Relaxed structures: P-4m2 HgCdTe2(001) [zincblende (100)] on I4/mmm Ba2ZnN2(101)

4 cells of HgCdTe2(001) on 3 of Ba2ZnN2(101), with [010] along [1-3-1]; the film is strained by +4.0% and −4.6% in the plane and +0.6% along its normal. The learned potential PET-MAD placed the film on the substrate, for up to three pairs of terminations. DFT then relaxed up to 6 Å on each side of the interface, with the rest of the substrate held and the rest of the film rigid, and the same atoms of each slab alone.

The interface (36 Ba, 16 Cd, 16 Hg, 36 N, 32 Te and 18 Zn atoms), relaxed in r2SCAN+rVV10:
154
Lattice="-6.2187 -6.7816 0 6.2187 -6.7816 0 0 0 61.44" pbc="T T F"
Ba 0.001 -11.076 6.703
Ba -2.072 -4.295 6.703
Ba 2.074 -4.295 6.703
N -4.145 -8.845 7.865
N 0.001 -8.845 7.865
N 4.147 -8.845 7.865
Zn -4.145 -7.046 7.886
Zn 0 -7.046 7.886
Zn 4.146 -7.046 7.886
N -4.146 -5.219 8.169
N -0.001 -5.219 8.169
N 4.145 -5.219 8.169
Ba -2.073 -9.565 9.391
Ba 2.073 -9.565 9.391
Ba 0 -2.784 9.391
Ba 0 -12.622 10.537
Ba -2.073 -5.84 10.537
Ba 2.072 -5.84 10.537
N -0.005 -10.265 11.468
N -2.078 -3.483 11.468
N 2.068 -3.483 11.468
Zn -4.146 -8.495 11.913
Zn 0 -8.495 11.913
Zn 4.146 -8.494 11.913
N -4.146 -6.758 12.471
N 0 -6.758 12.471
N 4.146 -6.757 12.471
Ba -2.073 -11.038 13.274
Ba 2.073 -11.038 13.274
Ba 0 -4.256 13.274
Ba -2.073 -7.218 14.5
Ba 2.073 -7.218 14.5
Ba 0 -0.437 14.5
N 0 -11.499 15.303
N -2.073 -4.717 15.303
N 2.073 -4.717 15.303
Zn 0 -9.762 15.861
Zn -2.073 -2.98 15.861
Zn 2.073 -2.98 15.861
N -4.146 -8.025 16.418
N 0 -8.025 16.418
N 4.146 -8.025 16.418
Ba -4.146 -5.524 17.221
Ba 0 -5.524 17.221
Ba 4.146 -5.523 17.221
Ba -2.073 -8.485 18.448
Ba 2.073 -8.485 18.448
Ba 0 -1.704 18.448
N 0 -12.766 19.251
N -2.073 -5.984 19.251
N 2.073 -5.984 19.251
Zn 0 -11.029 19.808
Zn -2.073 -4.247 19.808
Zn 2.073 -4.247 19.808
N 0 -9.292 20.366
N -2.073 -2.51 20.366
N 2.073 -2.51 20.366
Ba -4.146 -6.791 21.169
Ba 0 -6.791 21.169
Ba 4.146 -6.791 21.169
Ba -2.073 -9.753 22.395
Ba 2.073 -9.753 22.395
Ba 0 -2.971 22.395
N -2.073 -7.251 23.198
N 2.073 -7.251 23.198
N 0 -0.47 23.198
Zn 0 -12.296 23.756
Zn -2.073 -5.514 23.756
Zn 2.073 -5.514 23.756
N -2.106 -3.765 24.234
N 2.096 -3.764 24.222
N -0.013 -10.568 24.316
Ba -4.126 -8.08 25.082
Ba 0.003 -8.08 25.101
Ba 4.125 -8.108 25.149
Ba 0.006 -4.211 26.24
Ba -2.134 -11.093 26.353
Ba 2.109 -11.119 26.415
N -2.058 -8.601 27.15
N 2.191 -8.651 27.32
N 0.084 -1.809 27.285
Zn -2.039 -6.827 27.623
Zn -0.011 -0.053 27.675
Zn 2.139 -6.874 27.764
N -1.921 -5.038 27.919
N -0.075 -11.815 28.039
N 1.904 -5.089 28.015
Ba 0.035 -9.207 28.918
Ba 2.167 -2.484 29.001
Ba -2.096 -2.748 29.209
Hg 0.025 -5.523 29.399
Hg -0.589 -12.387 30.108
Te -1.747 -7.285 31.197
Te 1.403 -10.68 31.572
Te 3.908 -7.053 31.612
Te 0.648 -3.784 31.673
Cd -0.283 -8.918 33.042
Cd -3.22 -5.674 33.07
Cd 2.466 -5.227 33.266
Cd -0.626 -1.835 33.292
Te -1.94 -10.487 34.76
Te 1.108 -7.173 34.8
Te -5.005 -7.11 34.764
Te -2.002 -3.781 34.822
Hg -0.423 -12.238 36.438
Hg -3.532 -8.847 36.438
Hg 2.686 -8.847 36.438
Hg -0.423 -5.456 36.438
Te 1.132 -10.542 38.093
Te -1.978 -7.152 38.093
Te 4.241 -7.152 38.093
Te 1.132 -3.761 38.093
Cd -0.423 -8.847 39.734
Cd -3.532 -5.456 39.734
Cd 2.686 -5.456 39.734
Cd -0.423 -2.065 39.734
Te -1.978 -10.543 41.375
Te -5.087 -7.152 41.375
Te 1.132 -7.152 41.375
Te -1.978 -3.761 41.375
Hg -0.423 -12.238 43.03
Hg -3.532 -8.847 43.03
Hg 2.686 -8.847 43.03
Hg -0.423 -5.456 43.03
Te 1.132 -10.542 44.685
Te -1.978 -7.152 44.685
Te 4.241 -7.152 44.685
Te 1.132 -3.761 44.685
Cd -0.423 -8.847 46.326
Cd -3.532 -5.456 46.326
Cd 2.686 -5.456 46.326
Cd -0.423 -2.065 46.326
Te -1.978 -10.543 47.967
Te -5.087 -7.152 47.967
Te 1.132 -7.152 47.967
Te -1.978 -3.761 47.967
Hg -0.423 -12.238 49.622
Hg -3.532 -8.847 49.622
Hg 2.686 -8.847 49.622
Hg -0.423 -5.456 49.622
Te 1.152 -10.549 51.279
Te -1.999 -7.148 51.277
Te 4.22 -7.148 51.277
Te 1.152 -3.767 51.279
Cd -0.428 -8.852 52.888
Cd -0.428 -2.07 52.888
Cd -3.532 -5.457 52.953
Cd 2.687 -5.457 52.953
Te -1.725 -10.758 54.634
Te -5.353 -6.937 54.624
Te 0.866 -6.937 54.624
Te -1.725 -3.976 54.634
Hg -3.545 -8.851 54.741
Hg 2.674 -8.851 54.741

The strained slab of P-4m2 HgCdTe2(001) [zincblende (100)] alone (16 Cd, 16 Hg and 32 Te atoms), relaxed in r2SCAN+rVV10:
64
Lattice="-6.2187 -6.7816 0 6.2187 -6.7816 0 0 0 38.4" pbc="T T F"
Hg -0.403 -12.236 7.488
Hg -0.403 -5.455 7.489
Te 1.412 -10.313 7.609
Te -2.22 -7.377 7.609
Te 3.999 -7.376 7.608
Te 1.412 -3.531 7.61
Cd -0.406 -8.846 9.283
Cd -3.515 -5.454 9.334
Cd 2.704 -5.455 9.334
Cd -0.406 -2.063 9.282
Te -1.933 -10.548 10.964
Te -5.085 -7.153 10.964
Te 1.133 -7.154 10.964
Te -1.932 -3.766 10.964
Hg -0.396 -12.241 12.61
Hg -3.506 -8.85 12.61
Hg 2.713 -8.85 12.61
Hg -0.396 -5.459 12.61
Te 1.158 -10.546 14.265
Te -1.951 -7.155 14.265
Te 4.267 -7.155 14.265
Te 1.158 -3.764 14.265
Cd -0.397 -8.85 15.906
Cd -3.506 -5.459 15.906
Cd 2.713 -5.459 15.906
Cd -0.396 -2.068 15.906
Te -1.951 -10.546 17.547
Te -5.061 -7.155 17.547
Te 1.158 -7.155 17.547
Te -1.951 -3.764 17.547
Hg -0.396 -12.241 19.202
Hg -3.506 -8.85 19.202
Hg 2.713 -8.85 19.202
Hg -0.396 -5.459 19.202
Te 1.158 -10.546 20.858
Te -1.951 -7.155 20.858
Te 4.267 -7.155 20.858
Te 1.158 -3.764 20.858
Cd -0.397 -8.85 22.498
Cd -3.506 -5.459 22.498
Cd 2.713 -5.459 22.498
Cd -0.396 -2.068 22.498
Te -1.951 -10.546 24.14
Te -5.061 -7.155 24.14
Te 1.158 -7.155 24.14
Te -1.951 -3.764 24.14
Hg -0.396 -12.241 25.795
Hg -3.506 -8.85 25.795
Hg 2.713 -8.85 25.795
Hg -0.396 -5.459 25.795
Te -1.972 -7.151 27.449
Te 4.246 -7.151 27.449
Te 1.179 -10.552 27.451
Te 1.179 -3.77 27.451
Cd -0.402 -8.855 29.061
Cd -3.506 -5.46 29.125
Cd 2.713 -5.46 29.125
Cd -0.402 -2.073 29.061
Te -1.699 -10.761 30.806
Te -5.326 -6.94 30.796
Te 0.892 -6.94 30.796
Te -1.699 -3.979 30.806
Hg -3.518 -8.854 30.913
Hg 2.7 -8.854 30.913
